Relaxed structures: P42/mnm RuO2(101) on P-62m CaAgAs(10-10)

4 cells of RuO2(101) on 3 of CaAgAs(10-10), with [010] along [0001]; the film is strained by −1.1% and −4.6% in the plane and +2.5% along its normal. The learned potential PET-MAD placed the film on the substrate, for up to three pairs of terminations. DFT then relaxed up to 6 Å on each side of the interface, with the rest of the substrate held and the rest of the film rigid, and the same atoms of each slab alone.

The interface (36 Ag, 36 As, 36 Ca, 80 O and 40 Ru atoms), relaxed in r2SCAN+rVV10:
228
Lattice="4.2642 0 0 0 21.5411 0 0 0 50.4" pbc="T T F"
As 0.001 0.005 6.988
As 0.001 7.186 6.988
As 0.001 14.366 6.988
Ca 4.263 2.899 7.076
Ca 4.263 10.079 7.076
Ca 4.263 17.259 7.076
Ag 2.132 5.588 7.245
Ag 2.132 12.768 7.245
Ag 2.132 19.948 7.245
Ag 2.127 0.902 8.537
Ag 2.127 8.082 8.537
Ag 2.127 15.263 8.537
As 2.132 3.571 8.99
As 2.132 10.751 8.99
As 2.132 17.932 8.99
Ca 4.263 5.732 9.589
Ca 4.263 12.912 9.589
Ca 4.263 20.093 9.589
Ca 4.263 2.072 10.633
Ca 4.263 9.253 10.633
Ca 4.263 16.433 10.633
As 2.131 7.178 11.154
As 2.131 14.358 11.154
As 2.131 21.539 11.154
Ag 2.132 4.486 11.642
Ag 2.132 11.667 11.642
Ag 2.132 18.847 11.642
Ag 2.132 1.798 13.194
As 0 3.59 13.194
Ca 0 6.562 13.194
Ag 2.132 8.979 13.194
As 0 10.771 13.194
Ca 0 13.742 13.194
Ag 2.132 16.159 13.194
As 0 17.951 13.194
Ca 0 20.922 13.194
Ag 2.132 4.486 14.745
Ag 2.132 11.667 14.745
Ag 2.132 18.847 14.745
As 2.132 0 15.266
As 2.132 7.18 15.266
As 2.132 14.361 15.266
Ca 0 2.104 15.767
Ca 0 9.285 15.767
Ca 0 16.465 15.767
Ca 0 5.695 16.839
Ca 0 12.875 16.839
Ca 0 20.055 16.839
As 2.132 3.59 17.339
As 2.132 10.771 17.339
As 2.132 17.951 17.339
Ag 2.132 0.896 17.86
Ag 2.132 8.076 17.86
Ag 2.132 15.257 17.86
As 0 0 19.412
Ca 0 2.971 19.412
Ag 2.132 5.388 19.412
As 0 7.18 19.412
Ca 0 10.152 19.412
Ag 2.132 12.569 19.412
As 0 14.361 19.412
Ca 0 17.332 19.412
Ag 2.132 19.749 19.412
Ag 2.132 0.896 20.964
Ag 2.132 8.076 20.964
Ag 2.132 15.257 20.964
As 2.132 3.59 21.485
As 2.132 10.771 21.485
As 2.132 17.951 21.485
Ca 0 5.695 21.985
Ca 0 12.875 21.985
Ca 0 20.055 21.985
Ca 0 2.104 23.057
Ca 0 9.285 23.057
Ca 0 16.465 23.057
As 2.132 0 23.558
As 2.132 7.18 23.558
As 2.132 14.361 23.558
Ag 2.132 4.486 24.079
Ag 2.132 11.667 24.079
Ag 2.132 18.847 24.079
Ag 2.111 1.804 25.625
As 4.253 3.592 25.618
Ca 0.032 6.547 25.634
Ag 2.168 8.991 25.602
As 0.027 10.79 25.597
Ca 4.263 13.766 25.623
Ag 2.121 16.174 25.605
As 4.25 17.938 25.577
Ca 4.24 20.91 25.64
Ag 2.177 11.681 27.127
Ag 2.107 18.866 27.097
Ag 2.113 4.496 27.19
As 2.21 7.173 27.635
As 2.089 21.496 27.628
As 2.116 14.361 27.672
Ca 4.198 2.121 28.201
Ca 0.094 9.345 28.168
Ca 4.229 16.553 28.183
Ca 4.248 12.841 29.244
Ca 0.153 5.798 29.428
Ca 4.106 19.979 29.51
As 2.226 3.541 29.744
As 2.125 10.813 29.728
As 2.004 18.046 29.651
Ag 1.887 0.863 30.027
Ag 2.321 8.223 30.006
Ag 2.16 15.457 30.017
O 4.179 7.583 31.186
O 0.156 15.723 31.331
O 0.345 21.196 31.304
O 4.207 2.264 31.439
O 0.169 5.01 31.444
O 4.037 13.111 31.356
O 4.136 18.52 31.476
O 0.113 10.34 31.588
Ru 1.129 3.519 32.122
Ru 3.149 11.558 32.128
Ru 3.25 16.994 32.138
Ru 3.374 0.84 32.247
Ru 0.993 8.898 32.218
Ru 0.994 14.266 32.245
Ru 1.172 19.602 32.226
Ru 3.225 6.179 32.282
O 2.05 1.983 33.049
O 1.951 7.374 33.047
O 1.897 12.698 33.035
O 2.319 15.433 33.025
O 2.448 20.801 33.017
O 2.351 4.654 33.082
O 2.266 10.047 33.084
O 1.985 18.093 33.079
O 4.092 16.785 33.939
O 4.138 0.614 34.015
O 0.248 3.327 33.955
O 4.096 6.012 34.005
O 0.179 8.684 33.992
O 4.028 11.438 33.982
O 0.207 14.089 34.008
O 0.284 19.51 33.991
Ru 1.132 1.803 34.798
Ru 3.241 4.46 34.825
Ru 1.097 7.183 34.826
Ru 3.191 9.876 34.805
Ru 1.071 12.547 34.818
Ru 3.199 15.263 34.795
Ru 1.097 17.931 34.819
Ru 3.245 20.632 34.819
O 1.982 0.242 35.672
O 2.366 2.942 35.679
O 1.975 5.634 35.675
O 2.348 8.327 35.68
O 1.945 11.018 35.674
O 2.347 13.705 35.665
O 1.954 16.395 35.67
O 2.364 19.089 35.668
O 0.224 1.623 36.579
O 4.114 4.304 36.592
O 0.214 7 36.596
O 4.096 9.703 36.58
O 0.214 12.389 36.596
O 4.096 15.086 36.583
O 0.212 17.773 36.588
O 4.105 20.463 36.601
Ru 1.093 0.084 37.44
Ru 3.227 2.777 37.44
Ru 1.093 5.469 37.44
Ru 3.227 8.162 37.44
Ru 1.093 10.855 37.44
Ru 3.227 13.547 37.44
Ru 1.093 16.24 37.44
Ru 3.227 18.933 37.44
O 2.342 1.248 38.289
O 1.979 3.941 38.291
O 2.342 6.634 38.289
O 1.979 9.327 38.291
O 2.342 12.019 38.289
O 1.979 14.712 38.291
O 2.342 17.404 38.289
O 1.979 20.097 38.291
O 4.098 2.601 39.198
O 0.223 5.296 39.2
O 4.098 7.986 39.198
O 0.223 10.681 39.2
O 4.098 13.371 39.198
O 0.223 16.066 39.2
O 4.098 18.757 39.198
O 0.223 21.451 39.2
Ru 3.24 1.068 40.063
Ru 1.077 3.761 40.064
Ru 3.24 6.454 40.063
Ru 1.077 9.146 40.064
Ru 3.24 11.839 40.063
Ru 1.077 14.531 40.064
Ru 3.24 17.224 40.063
Ru 1.077 19.917 40.064
O 1.963 2.224 40.895
O 2.358 4.915 40.892
O 1.963 7.609 40.895
O 2.358 10.301 40.892
O 1.963 12.994 40.895
O 2.358 15.686 40.892
O 1.963 18.379 40.895
O 2.358 21.071 40.892
O 4.117 0.899 41.816
O 0.203 3.591 41.819
O 4.117 6.285 41.816
O 0.203 8.976 41.819
O 4.117 11.67 41.816
O 0.203 14.362 41.819
O 4.117 17.055 41.816
O 0.203 19.747 41.819
Ru 3.124 4.733 42.649
Ru 3.124 10.118 42.649
Ru 3.124 15.504 42.649
Ru 3.124 20.889 42.649
Ru 1.194 2.04 42.654
Ru 1.194 7.425 42.654
Ru 1.194 12.81 42.654
Ru 1.194 18.196 42.654
O 1.994 0.571 43.456
O 2.325 3.261 43.454
O 1.994 5.956 43.456
O 2.325 8.646 43.454
O 1.994 11.341 43.456
O 2.325 14.031 43.454
O 1.994 16.726 43.456
O 2.325 19.417 43.454

The strained slab of P42/mnm RuO2(101) alone (80 O and 40 Ru atoms), relaxed in r2SCAN+rVV10:
120
Lattice="4.2642 0 0 0 21.5411 0 0 0 25.6" pbc="T T F"
O 4.125 2.301 6.796
O 0.201 4.993 6.795
O 4.125 7.686 6.796
O 0.201 10.379 6.795
O 4.125 13.071 6.796
O 0.201 15.764 6.795
O 4.125 18.457 6.796
O 0.201 21.149 6.795
Ru 3.332 0.825 7.585
Ru 0.995 3.518 7.585
Ru 3.332 6.21 7.585
Ru 0.995 8.903 7.585
Ru 3.332 11.595 7.585
Ru 0.995 14.288 7.585
Ru 3.332 16.981 7.585
Ru 0.995 19.673 7.585
O 1.983 1.954 8.414
O 2.343 4.647 8.414
O 1.983 7.339 8.414
O 2.343 10.032 8.414
O 1.983 12.724 8.414
O 2.344 15.417 8.414
O 1.983 18.11 8.414
O 2.344 20.802 8.414
O 4.097 0.618 9.344
O 0.229 3.31 9.344
O 4.097 6.003 9.344
O 0.229 8.695 9.344
O 4.097 11.388 9.343
O 0.229 14.08 9.344
O 4.097 16.773 9.344
O 0.229 19.466 9.344
Ru 1.111 1.777 10.173
Ru 3.216 4.469 10.173
Ru 1.111 7.162 10.173
Ru 3.216 9.855 10.173
Ru 1.111 12.547 10.173
Ru 3.216 15.24 10.173
Ru 1.111 17.932 10.173
Ru 3.216 20.625 10.173
O 1.968 0.235 11.034
O 2.358 2.928 11.035
O 1.968 5.62 11.034
O 2.358 8.314 11.035
O 1.968 11.005 11.034
O 2.358 13.699 11.035
O 1.968 16.391 11.034
O 2.358 19.084 11.035
O 0.221 1.61 11.952
O 4.105 4.303 11.953
O 0.22 6.995 11.952
O 4.105 9.688 11.953
O 0.221 12.381 11.952
O 4.105 15.073 11.953
O 0.221 17.766 11.952
O 4.105 20.459 11.953
Ru 1.096 0.074 12.803
Ru 3.23 2.767 12.802
Ru 1.096 5.46 12.803
Ru 3.23 8.153 12.802
Ru 1.096 10.845 12.803
Ru 3.23 13.538 12.802
Ru 1.096 16.23 12.803
Ru 3.23 18.923 12.802
O 2.345 1.239 13.651
O 1.982 3.932 13.653
O 2.345 6.624 13.651
O 1.982 9.317 13.653
O 2.345 12.009 13.651
O 1.982 14.702 13.653
O 2.345 17.395 13.651
O 1.982 20.088 13.653
O 4.102 2.591 14.56
O 0.226 5.286 14.562
O 4.102 7.977 14.56
O 0.226 10.671 14.562
O 4.102 13.362 14.56
O 0.226 16.057 14.562
O 4.102 18.747 14.56
O 0.226 21.442 14.562
Ru 3.244 1.059 15.425
Ru 1.081 3.751 15.426
Ru 3.244 6.444 15.425
Ru 1.081 9.136 15.426
Ru 3.244 11.829 15.425
Ru 1.081 14.522 15.426
Ru 3.244 17.215 15.425
Ru 1.081 19.907 15.426
O 1.967 2.214 16.258
O 2.362 4.906 16.254
O 1.967 7.599 16.258
O 2.362 10.291 16.254
O 1.967 12.985 16.258
O 2.362 15.676 16.254
O 1.967 18.37 16.258
O 2.362 21.062 16.254
O 4.121 0.89 17.178
O 0.206 3.582 17.181
O 4.121 6.275 17.178
O 0.206 8.967 17.181
O 4.121 11.66 17.178
O 0.206 14.352 17.181
O 4.121 17.046 17.178
O 0.206 19.737 17.181
Ru 1.197 2.03 18.016
Ru 3.128 4.723 18.012
Ru 1.197 7.415 18.016
Ru 3.128 10.109 18.012
Ru 1.197 12.801 18.016
Ru 3.128 15.494 18.012
Ru 1.197 18.186 18.016
Ru 3.128 20.879 18.012
O 1.997 0.561 18.818
O 2.329 3.251 18.816
O 1.997 5.946 18.818
O 2.329 8.637 18.816
O 1.997 11.332 18.818
O 2.329 14.022 18.816
O 1.997 16.717 18.818
O 2.329 19.407 18.816

The interface (36 Ag, 36 As, 36 Ca, 80 O and 40 Ru atoms), relaxed in r2SCAN+rVV10:
228
Lattice="4.2642 0 0 0 21.5411 0 0 0 50.4" pbc="T T F"
Ag 2.128 1.228 6.86
Ag 2.128 8.409 6.86
Ag 2.128 15.589 6.86
As 2.134 3.754 7.088
As 2.134 10.934 7.088
As 2.134 18.115 7.088
Ca 0.002 5.638 7.456
Ca 0.002 12.818 7.456
Ca 0.002 19.998 7.456
Ca 4.261 2.271 8.686
Ca 4.261 9.451 8.686
Ca 4.261 16.632 8.686
As 2.131 7.157 9.131
As 2.131 14.337 9.131
As 2.131 21.518 9.131
Ag 2.128 4.495 9.683
Ag 2.128 11.676 9.683
Ag 2.128 18.856 9.683
Ag 2.133 1.818 11.209
Ca 4.263 6.577 11.189
Ag 2.133 8.998 11.209
Ca 4.263 13.757 11.189
Ag 2.133 16.179 11.209
Ca 4.263 20.938 11.189
As 4.264 3.614 11.265
As 4.264 10.794 11.265
As 4.264 17.974 11.265
Ag 2.132 4.486 12.739
Ag 2.132 11.667 12.739
Ag 2.132 18.847 12.739
As 2.132 0 13.26
As 2.132 7.18 13.26
As 2.132 14.361 13.26
Ca 0 2.104 13.761
Ca 0 9.285 13.761
Ca 0 16.465 13.761
Ca 0 5.695 14.832
Ca 0 12.875 14.832
Ca 0 20.055 14.832
As 2.132 3.59 15.333
As 2.132 10.771 15.333
As 2.132 17.951 15.333
Ag 2.132 0.896 15.854
Ag 2.132 8.076 15.854
Ag 2.132 15.257 15.854
As 0 0 17.406
Ca 0 2.971 17.406
Ag 2.132 5.388 17.406
As 0 7.18 17.406
Ca 0 10.152 17.406
Ag 2.132 12.569 17.406
As 0 14.361 17.406
Ca 0 17.332 17.406
Ag 2.132 19.749 17.406
Ag 2.132 0.896 18.958
Ag 2.132 8.076 18.958
Ag 2.132 15.257 18.958
As 2.132 3.59 19.479
As 2.132 10.771 19.479
As 2.132 17.951 19.479
Ca 0 5.695 19.979
Ca 0 12.875 19.979
Ca 0 20.055 19.979
Ca 0 2.104 21.051
Ca 0 9.285 21.051
Ca 0 16.465 21.051
As 2.132 0 21.551
As 2.132 7.18 21.551
As 2.132 14.361 21.551
Ag 2.132 4.486 22.072
Ag 2.132 11.667 22.072
Ag 2.132 18.847 22.072
Ag 2.132 1.798 23.624
As 0 3.59 23.624
Ca 0 6.562 23.624
Ag 2.132 8.979 23.624
As 0 10.771 23.624
Ca 0 13.742 23.624
Ag 2.132 16.159 23.624
As 0 17.951 23.624
Ca 0 20.922 23.624
Ag 2.132 4.486 25.176
Ag 2.132 11.667 25.176
Ag 2.132 18.847 25.176
As 2.137 0.007 25.697
As 2.098 7.195 25.687
As 2.167 14.364 25.655
Ca 4.206 2.101 26.238
Ca 4.262 9.274 26.187
Ca 0.072 16.465 26.213
Ca 4.151 5.689 27.212
Ca 0.043 12.842 27.164
Ca 0.086 20.047 27.282
As 2.146 10.696 27.718
As 2.003 3.569 27.758
As 2.262 17.897 27.759
Ag 2.264 15.239 28.244
Ag 2.026 0.897 28.348
Ag 2.186 8.092 28.345
Ag 1.741 5.555 29.447
Ag 2.226 12.666 29.384
Ag 2.426 19.823 29.505
As 0.044 14.231 29.759
As 4.244 0.13 29.907
As 4.233 7.346 29.962
Ca 0.021 10.344 29.978
Ca 0.615 17.118 30.117
Ca 3.691 3.123 30.159
O 2.256 10.326 31.333
O 1.95 2.29 31.38
O 2.612 4.806 31.417
O 2.095 15.839 31.44
O 1.789 18.443 31.445
O 1.82 12.986 31.581
O 2.222 21.083 31.647
O 1.983 7.574 31.731
Ru 0.916 14.535 32.224
Ru 3.16 1.02 32.263
Ru 3.311 6.45 32.266
Ru 1.134 9.044 32.347
Ru 1.276 3.769 32.373
Ru 3.05 11.867 32.363
Ru 2.94 17.212 32.389
Ru 0.956 19.97 32.366
O 4.11 2.614 33.084
O 0.338 5.343 33.121
O 0.15 10.665 33.091
O 0.03 16.068 33.149
O 4.089 7.982 33.221
O 3.952 13.387 33.158
O 3.933 18.778 33.152
O 0.129 21.476 33.225
O 2.297 1.263 34.069
O 2.404 6.56 34.138
O 1.915 9.338 34.112
O 2.286 11.993 34.139
O 1.831 14.697 34.056
O 1.832 20.068 34.127
O 1.931 3.948 34.161
O 2.247 17.423 34.173
Ru 1.032 0.116 34.948
Ru 3.21 2.774 34.907
Ru 1.063 5.487 34.949
Ru 3.179 8.16 34.94
Ru 0.997 10.851 34.921
Ru 3.119 13.573 34.931
Ru 0.968 16.23 34.914
Ru 3.14 18.946 34.952
O 0.177 1.645 35.791
O 4.047 4.335 35.793
O 0.187 7.028 35.79
O 4.014 9.719 35.792
O 0.137 12.412 35.781
O 3.991 15.097 35.785
O 0.136 17.794 35.801
O 4.022 20.495 35.791
O 1.908 0.267 36.713
O 2.297 2.945 36.701
O 1.9 5.647 36.73
O 2.287 8.332 36.712
O 1.884 11.027 36.712
O 2.268 13.731 36.712
O 1.881 16.406 36.703
O 2.276 19.117 36.727
Ru 1.023 1.798 37.561
Ru 3.154 4.491 37.561
Ru 1.023 7.183 37.561
Ru 3.154 9.876 37.561
Ru 1.023 12.568 37.561
Ru 3.154 15.261 37.561
Ru 1.023 17.954 37.561
Ru 3.154 20.646 37.561
O 4.04 0.633 38.412
O 0.139 3.326 38.41
O 4.04 6.019 38.412
O 0.139 8.712 38.41
O 4.04 11.404 38.412
O 0.139 14.097 38.41
O 4.04 16.789 38.412
O 0.139 19.482 38.41
O 1.895 1.974 39.318
O 2.284 4.664 39.321
O 1.895 7.359 39.318
O 2.284 10.05 39.321
O 1.895 12.744 39.318
O 2.284 15.435 39.321
O 1.895 18.13 39.318
O 2.284 20.82 39.321
Ru 3.138 0.814 40.184
Ru 1.037 3.506 40.184
Ru 3.138 6.199 40.184
Ru 1.037 8.892 40.184
Ru 3.138 11.585 40.184
Ru 1.037 14.277 40.184
Ru 3.138 16.97 40.184
Ru 1.037 19.662 40.184
O 4.024 2.351 41.016
O 0.155 5.045 41.013
O 4.024 7.737 41.016
O 0.155 10.43 41.013
O 4.024 13.122 41.016
O 0.155 15.815 41.013
O 4.024 18.507 41.016
O 0.155 21.201 41.013
O 2.264 0.984 41.94
O 1.914 3.675 41.937
O 2.264 6.369 41.94
O 1.914 9.061 41.937
O 2.264 11.754 41.94
O 1.914 14.446 41.937
O 2.264 17.14 41.94
O 1.914 19.831 41.937
Ru 3.255 2.535 42.774
Ru 0.921 5.227 42.77
Ru 3.255 7.92 42.774
Ru 0.921 10.612 42.77
Ru 3.255 13.305 42.774
Ru 0.921 15.998 42.77
Ru 3.255 18.691 42.774
Ru 0.921 21.383 42.77
O 0.122 1.314 43.575
O 4.055 4.004 43.577
O 0.122 6.699 43.575
O 4.055 9.389 43.577
O 0.122 12.084 43.575
O 4.055 14.775 43.577
O 0.122 17.47 43.575
O 4.055 20.16 43.577

The interface (36 Ag, 36 As, 36 Ca, 80 O and 40 Ru atoms), relaxed in r2SCAN+rVV10:
228
Lattice="4.2642 0 0 0 21.5411 0 0 0 50.4" pbc="T T F"
Ca 4.262 1.94 6.522
Ca 4.262 9.12 6.522
Ca 4.262 16.301 6.522
As 2.13 0.12 6.911
As 2.13 7.3 6.911
As 2.13 14.481 6.911
Ag 2.128 4.766 7.651
Ag 2.128 11.946 7.651
Ag 2.128 19.126 7.651
As 4.262 3.612 8.94
Ca 4.262 6.623 8.945
As 4.262 10.793 8.94
Ca 4.262 13.804 8.945
As 4.262 17.973 8.94
Ca 4.262 20.984 8.945
Ag 2.131 1.835 9.018
Ag 2.131 9.016 9.018
Ag 2.131 16.196 9.018
Ag 2.132 4.492 10.56
Ag 2.132 11.672 10.56
Ag 2.132 18.852 10.56
As 2.131 0.01 11.081
As 2.131 7.19 11.081
As 2.131 14.371 11.081
Ca 0 2.104 11.548
Ca 0 9.285 11.548
Ca 0 16.465 11.548
Ca 0 5.695 12.62
Ca 0 12.875 12.62
Ca 0 20.055 12.62
As 2.132 3.59 13.12
As 2.132 10.771 13.12
As 2.132 17.951 13.12
Ag 2.132 0.896 13.641
Ag 2.132 8.076 13.641
Ag 2.132 15.257 13.641
As 0 0 15.193
Ca 0 2.971 15.193
Ag 2.132 5.388 15.193
As 0 7.18 15.193
Ca 0 10.152 15.193
Ag 2.132 12.569 15.193
As 0 14.361 15.193
Ca 0 17.332 15.193
Ag 2.132 19.749 15.193
Ag 2.132 0.896 16.745
Ag 2.132 8.076 16.745
Ag 2.132 15.257 16.745
As 2.132 3.59 17.266
As 2.132 10.771 17.266
As 2.132 17.951 17.266
Ca 0 5.695 17.767
Ca 0 12.875 17.767
Ca 0 20.055 17.767
Ca 0 2.104 18.838
Ca 0 9.285 18.838
Ca 0 16.465 18.838
As 2.132 0 19.339
As 2.132 7.18 19.339
As 2.132 14.361 19.339
Ag 2.132 4.486 19.86
Ag 2.132 11.667 19.86
Ag 2.132 18.847 19.86
Ag 2.132 1.798 21.412
As 0 3.59 21.412
Ca 0 6.562 21.412
Ag 2.132 8.979 21.412
As 0 10.771 21.412
Ca 0 13.742 21.412
Ag 2.132 16.159 21.412
As 0 17.951 21.412
Ca 0 20.922 21.412
Ag 2.132 4.486 22.963
Ag 2.132 11.667 22.963
Ag 2.132 18.847 22.963
As 2.132 0 23.484
As 2.132 7.18 23.484
As 2.132 14.361 23.484
Ca 0 2.104 23.985
Ca 0 9.285 23.985
Ca 0 16.465 23.985
Ca 4.256 20 25.014
Ca 4.241 5.702 25.058
Ca 0.029 12.87 25.104
As 2.085 3.61 25.499
As 2.162 10.759 25.59
As 2.137 17.963 25.622
Ag 2.093 0.924 25.942
Ag 2.145 8.047 26.072
Ag 2.157 15.282 26.078
As 4.2 0.016 27.415
Ca 4.136 2.989 27.567
Ag 2.046 5.38 27.606
As 0.053 14.435 27.646
As 4.242 7.111 27.684
Ca 0.08 10.089 27.74
Ag 2.267 12.562 27.671
Ca 0.042 17.445 27.803
Ag 2.075 19.791 27.756
Ag 1.96 1.08 28.818
Ag 2.14 8.165 29.072
Ag 2.231 15.596 29.088
As 1.927 3.505 29.578
As 2.341 10.673 29.824
As 2.152 18.105 29.973
Ca 4.007 5.266 30.146
Ca 0.34 12.822 30.083
Ca 3.907 20.65 30.136
O 0.3 0.726 31.698
O 0.003 8.908 31.825
O 4.151 14.248 31.759
O 0.253 16.92 31.837
O 0.003 3.57 31.879
O 0.518 6.285 31.864
O 0.27 11.624 31.915
O 0.07 19.614 31.909
Ru 1.204 10.113 32.542
Ru 3.331 18.132 32.538
Ru 3.457 2.033 32.593
Ru 3.491 7.467 32.648
Ru 1.081 15.484 32.614
Ru 1.28 4.68 32.66
Ru 3.315 12.774 32.735
Ru 1.208 20.878 32.719
O 2.132 8.564 33.442
O 2.492 0.502 33.471
O 2.153 3.146 33.481
O 2.578 5.857 33.453
O 2.447 11.231 33.523
O 2.039 13.954 33.479
O 2.403 16.624 33.451
O 2.127 19.319 33.5
O 4.258 1.829 34.362
O 0.425 4.552 34.416
O 4.253 7.222 34.41
O 0.361 9.909 34.359
O 4.198 12.612 34.446
O 0.31 15.282 34.386
O 4.21 17.98 34.357
O 0.367 20.676 34.442
Ru 3.356 0.313 35.232
Ru 1.257 2.983 35.231
Ru 3.381 5.685 35.232
Ru 1.252 8.387 35.212
Ru 1.216 13.774 35.247
Ru 3.325 16.459 35.208
Ru 1.221 19.122 35.237
Ru 3.358 11.048 35.25
O 2.102 1.443 36.096
O 2.51 4.138 36.087
O 2.111 6.832 36.084
O 2.493 9.523 36.094
O 2.097 12.222 36.098
O 2.476 14.916 36.095
O 2.091 17.603 36.091
O 2.483 20.296 36.091
O 4.238 0.127 37.013
O 0.356 2.823 37.006
O 4.239 5.514 37.021
O 0.358 8.209 36.999
O 4.246 10.892 37.011
O 0.348 13.588 37.024
O 4.234 16.287 36.992
O 0.343 18.968 37.008
Ru 1.228 1.285 37.86
Ru 3.362 3.978 37.859
Ru 1.228 6.671 37.86
Ru 3.362 9.363 37.859
Ru 1.228 12.056 37.86
Ru 3.362 14.749 37.859
Ru 1.228 17.441 37.86
Ru 3.362 20.134 37.859
O 2.478 2.449 38.708
O 2.114 5.143 38.71
O 2.478 7.835 38.708
O 2.114 10.528 38.71
O 2.478 13.22 38.708
O 2.114 15.913 38.71
O 2.478 18.605 38.708
O 2.114 21.298 38.71
O 0.359 1.111 39.619
O 4.234 3.802 39.617
O 0.359 6.497 39.619
O 4.234 9.187 39.617
O 0.359 11.882 39.619
O 4.234 14.573 39.617
O 0.359 17.267 39.619
O 4.234 19.958 39.617
Ru 3.376 2.269 40.482
Ru 1.213 4.962 40.483
Ru 3.376 7.655 40.482
Ru 1.213 10.347 40.483
Ru 3.376 13.04 40.482
Ru 1.213 15.733 40.483
Ru 3.376 18.425 40.482
Ru 1.213 21.118 40.483
O 2.494 0.731 41.311
O 2.099 3.425 41.315
O 2.494 6.117 41.311
O 2.099 8.81 41.315
O 2.494 11.502 41.311
O 2.099 14.195 41.315
O 2.494 16.887 41.311
O 2.099 19.581 41.315
O 4.253 2.1 42.235
O 0.339 4.792 42.238
O 4.253 7.486 42.235
O 0.339 10.178 42.238
O 4.253 12.871 42.235
O 0.339 15.563 42.238
O 4.253 18.256 42.235
O 0.339 20.948 42.238
Ru 3.26 0.549 43.069
Ru 1.33 3.241 43.073
Ru 3.26 5.934 43.069
Ru 1.33 8.626 43.073
Ru 3.26 11.319 43.069
Ru 1.33 14.012 43.073
Ru 3.26 16.705 43.069
Ru 1.33 19.397 43.073
O 2.13 1.772 43.875
O 2.461 4.462 43.873
O 2.13 7.157 43.875
O 2.461 9.847 43.873
O 2.13 12.542 43.875
O 2.461 15.233 43.873
O 2.13 17.928 43.875
O 2.461 20.618 43.873
